Computed properties of Na3SrYSe4 (P-43m)

This crystal was built from Na3CaYSe4 (P-43m; itself a randomly generated crystal) by replacing Ca by Sr.

Method
PBE: plane-wave DFT (VASP), gave the structure
HSE06@PBE: hybrid DFT (GPAW), at the PBE geometry
PET-OMat-S: machine-learned potential, relaxed for itself
r2SCAN: meta-GGA DFT (VASP), relaxed for itself

Computing times, on virtual CPUs of a shared server
Method | k-points | One run
PBE (VASP) | 4×4×4 | not given
r2SCAN (VASP) | 4×4×4 | not given
HSE06@PBE (GPAW) | 2×2×2 | 57 s on 2 CPUs
PET-OMat-S | n/a | under 1 s on 1 CPU
One run is the wall time to compute the 9-atom cell from scratch, at fixed geometry with those k-points, plus any analysis of its bands, orbitals and charges, which differs between methods.

Structure
{"space_group": "P-43m (No. 215)", "abc_angstrom": [6.663, 6.663, 6.663], "angles": [90, 90, 90], "sites": [["Na", "3d", 0, 0, 0.5], ["Sr", "1a", 0, 0, 0], ["Se", "4e", 0.2586, 0.2586, 0.2586], ["Y", "1b", 0.5, 0.5, 0.5]]}

Y has 4 Se at 2.79 Å.

Stability
At 0 K, PBE finds no imaginary vibration at the zone centre.

Properties
Property | Method and value
Band gap (eV) | PBE gives 2.39, HSE06@PBE gives 3.22, r2SCAN gives 2.98
Formation energy (eV/atom) | PBE gives −1.267, PET-OMat-S gives −1.279, r2SCAN gives −1.493
Volume per atom (Å³) | PBE gives 32.87, PET-OMat-S gives 32.93, r2SCAN gives 32.28
Bulk modulus (GPa) | PET-OMat-S gives 30
Harmonic-mean electron mass (m_e) | PBE gives 0.352, r2SCAN gives 0.395
Harmonic-mean hole mass (m_e) | PBE gives 1.24, r2SCAN gives 1.27
Highest TO phonon at Γ (cm⁻¹) | PBE gives 230, PET-OMat-S gives 227

In PBE the gap is indirect; the valence edge is mainly Se p; the conduction edge is mainly Se s and Na s.